Relaxed surfaces of Y7Zn2H10 (I4/mmm)

Miller indices refer to the conventional cell with roughly a = 3.6 Å, c = 39.7 Å. A slab's termination, or an adsorbate's site, needn't be the most stable one. Unless it was free, the lattice is the bulk crystal's, which may come from another functional.

A (109) slab (40 H, 28 Y and 8 Zn atoms), relaxed in PBEsol:
76
Lattice="3.6235 0 0 -1.8117 25.5889 0 0 0 25.5615" pbc="T T F"
H 1.812 5.475 7.561
H 0 19.898 7.728
H 0 8.69 7.754
H 1.812 23.068 7.916
H 1.812 11.838 7.967
Y 1.812 3.331 8.341
Y 0 17.725 8.437
Y 0 6.496 8.475
Y 1.812 9.712 8.726
Y 1.812 20.935 8.669
Zn 0 0.968 8.827
Y 0 24.082 8.849
Y 0 12.865 8.898
Zn 1.812 15.352 8.876
H 0 4.36 9.013
H 1.812 18.764 9.101
H 1.812 7.545 9.171
H 0 10.728 9.425
H 0 21.946 9.377
H 1.812 3.27 10.486
H 0 6.402 10.621
H 0 17.656 10.573
H 1.812 20.804 10.805
H 1.812 9.581 10.86
Y 1.812 1.155 11.161
Y 0 15.527 11.213
Y 0 4.26 11.263
Zn 1.812 13.045 11.349
Zn 1.812 24.264 11.303
Y 1.812 7.427 11.417
Y 1.812 18.642 11.355
Y 0 21.796 11.623
Y 0 10.57 11.672
H 0 2.155 11.959
H 1.812 16.519 12.021
H 1.812 5.281 12.082
H 0 8.424 12.221
H 0 19.653 12.167
H 1.812 1.003 13.34
H 0 15.362 13.394
H 0 4.145 13.48
H 1.812 18.496 13.541
H 1.812 7.271 13.603
Y 0 13.219 13.939
Y 0 24.445 13.89
Y 0 2 14.145
Y 1.812 16.374 14.206
Zn 1.812 21.971 14.212
Y 1.812 5.166 14.299
Zn 1.812 10.751 14.258
Y 0 19.489 14.349
Y 0 8.272 14.4
H 1.812 25.434 14.701
H 1.812 14.212 14.756
H 1.812 3.024 14.941
H 0 17.36 14.988
H 0 6.156 15.075
H 0 24.287 16.137
H 0 13.069 16.185
H 0 1.882 16.391
H 1.812 5.067 16.549
H 1.812 16.251 16.46
Zn 1.812 8.458 16.734
Y 0 10.933 16.713
Zn 1.812 19.664 16.686
Y 0 22.151 16.663
Y 1.812 25.303 16.836
Y 1.812 14.08 16.893
Y 1.812 2.931 17.086
Y 0 17.29 17.125
Y 0 6.096 17.22
H 1.812 11.948 17.646
H 1.812 23.178 17.594
H 1.812 0.737 17.808
H 0 15.118 17.834
H 0 3.951 18.001

A (107) slab (40 H, 28 Y and 8 Zn atoms), relaxed in PBEsol with the first 28 atoms held:
76
Lattice="3.6235 0 0 -1.8117 23.4469 0 0 0 27.6887" pbc="T T F"
Y 0 18.372 11.677
H 1.812 12.418 12.156
H 0 22.569 12.222
H 0 9.274 12.288
Zn 1.812 15.914 12.25
H 1.812 6.129 12.42
H 1.812 19.425 12.354
Y 0 13.495 12.849
Y 1.812 10.376 12.997
Y 0 7.192 13.103
Y 1.812 4.072 13.251
H 0 11.438 13.68
H 1.812 21.589 13.745
Zn 0 1.653 13.85
H 1.812 8.294 13.812
H 0 5.149 13.943
H 0 18.445 13.878
Y 0 22.642 14.423
Y 1.812 19.527 14.574
Y 0 16.412 14.724
H 1.812 10.458 15.204
H 0 7.314 15.336
Zn 1.812 13.954 15.298
H 0 20.609 15.269
H 1.812 17.466 15.402
H 1.812 4.169 15.467
Y 0 11.535 15.896
Y 1.812 8.416 16.044
H 0 1.993 7.551
H 0 22.275 7.746
Y 1.812 3.001 8.46
Y 1.812 23.4 8.553
Y 0 20.219 8.707
H 1.812 14.34 8.999
H 1.812 0.999 9.165
H 0 11.237 9.164
H 1.812 8.096 9.314
H 1.812 21.319 9.275
Zn 1.812 17.907 9.383
Y 0 15.454 9.802
Y 1.812 12.341 10.022
Y 0 9.175 10.142
Y 1.812 6.042 10.274
H 0 13.415 10.6
H 0 0.073 10.697
Zn 0 3.62 10.731
H 1.812 10.265 10.746
H 0 20.417 10.829
H 0 7.107 10.86
Y 1.812 1.155 11.393
Y 1.812 21.477 11.529
Y 0 5.243 16.16
Y 1.812 2.131 16.308
H 0 9.479 16.734
H 1.812 19.608 16.802
H 1.812 6.344 16.872
Zn 1.812 23.144 16.905
H 0 3.198 17
H 0 16.472 16.961
Y 0 20.641 17.484
Y 1.812 17.565 17.574
Y 0 14.441 17.745
Zn 1.812 11.957 18.186
H 1.812 8.555 18.286
H 0 18.596 18.34
H 0 5.39 18.412
H 1.812 2.258 18.543
H 1.812 15.523 18.553
Y 0 9.629 18.875
Y 1.812 6.486 19.017
Y 0 3.313 19.138
Y 1.812 0.193 19.248
Zn 1.812 21.222 19.742
H 0 7.577 19.841
H 1.812 4.418 19.993
H 0 1.273 20.098

A (105) slab (40 H, 28 Y and 8 Zn atoms), relaxed in PBEsol:
76
Lattice="3.6235 0 0 -1.8117 21.702 0 0 0 28.7644" pbc="T T F"
Zn 1.812 10.253 7.866
H 1.812 6.742 8.005
H 1.812 16.033 8.226
H 0 3.666 8.547
Y 0 7.918 8.696
H 0 13 8.892
Y 0 17.151 8.991
H 1.812 0.585 9.126
Y 1.812 4.868 9.25
Y 1.812 14.122 9.477
H 0 5.985 9.699
Y 0 1.765 9.801
Y 0 11.106 10.027
H 0 15.268 9.953
H 1.812 2.919 10.252
Y 0 20.396 10.374
H 1.812 12.226 10.56
H 1.812 21.525 10.8
Zn 1.812 8.701 10.948
Zn 1.812 18.055 11.153
H 1.812 5.249 11.355
H 1.812 14.532 11.601
H 0 2.166 11.913
Y 0 6.391 11.899
Y 0 15.698 12.139
H 0 11.442 12.208
Y 1.812 3.338 12.463
H 0 20.771 12.491
Y 1.812 12.639 12.752
Y 0 0.228 13.006
H 0 4.484 13.03
Y 0 9.546 13.338
H 0 13.8 13.27
H 1.812 1.404 13.582
Y 0 18.854 13.573
H 1.812 10.703 13.833
H 1.812 20.014 14.126
Zn 1.812 7.217 14.257
Zn 1.812 16.525 14.508
H 1.812 3.728 14.638
H 1.812 13.039 14.931
H 0 0.636 15.183
Y 0 4.888 15.191
Y 0 14.196 15.426
H 0 9.942 15.494
H 0 19.258 15.734
Y 1.812 1.812 15.758
Y 1.812 11.103 16.013
H 0 2.971 16.274
Y 1.812 20.404 16.301
Y 0 8.044 16.625
H 0 12.3 16.556
Y 0 17.351 16.866
H 0 21.576 16.852
H 1.812 9.21 17.164
H 1.812 18.493 17.409
Zn 1.812 5.687 17.611
Zn 1.812 15.041 17.817
H 1.812 2.217 17.964
H 1.812 11.516 18.204
Y 0 3.346 18.39
H 1.812 20.823 18.512
Y 0 12.636 18.738
H 0 8.474 18.812
Y 1.812 0.275 18.963
H 0 17.757 19.066
Y 1.812 9.62 19.287
Y 1.812 18.874 19.515
H 0 1.455 19.639
Y 0 6.591 19.774
H 0 10.742 19.872
Y 0 15.824 20.069
H 0 20.076 20.218
H 1.812 7.709 20.538
H 1.812 17 20.76
Zn 1.812 13.489 20.898

A (001) slab (10 H, 7 Y and 2 Zn atoms), relaxed in PBEsol with the first 9 atoms held:
19
Lattice="3.6235 0 0 0 3.6235 0 0 0 33.2639" pbc="T T F"
Y 0 0 12.728
Zn 1.812 1.812 14.485
Y 0 0 16.195
H 1.812 0 17.476
H 0 1.812 17.476
Y 1.812 1.812 18.739
H 1.812 0 20.049
H 0 1.812 20.049
Y 0 0 21.36
Y 0 0 7.689
H 1.812 0 8.891
H 0 1.812 8.891
Y 1.812 1.812 10.196
H 1.812 0 11.471
H 0 1.812 11.471
H 1.812 0 22.654
H 0 1.812 22.654
Y 1.812 1.812 23.931
Zn 0 0 25.508
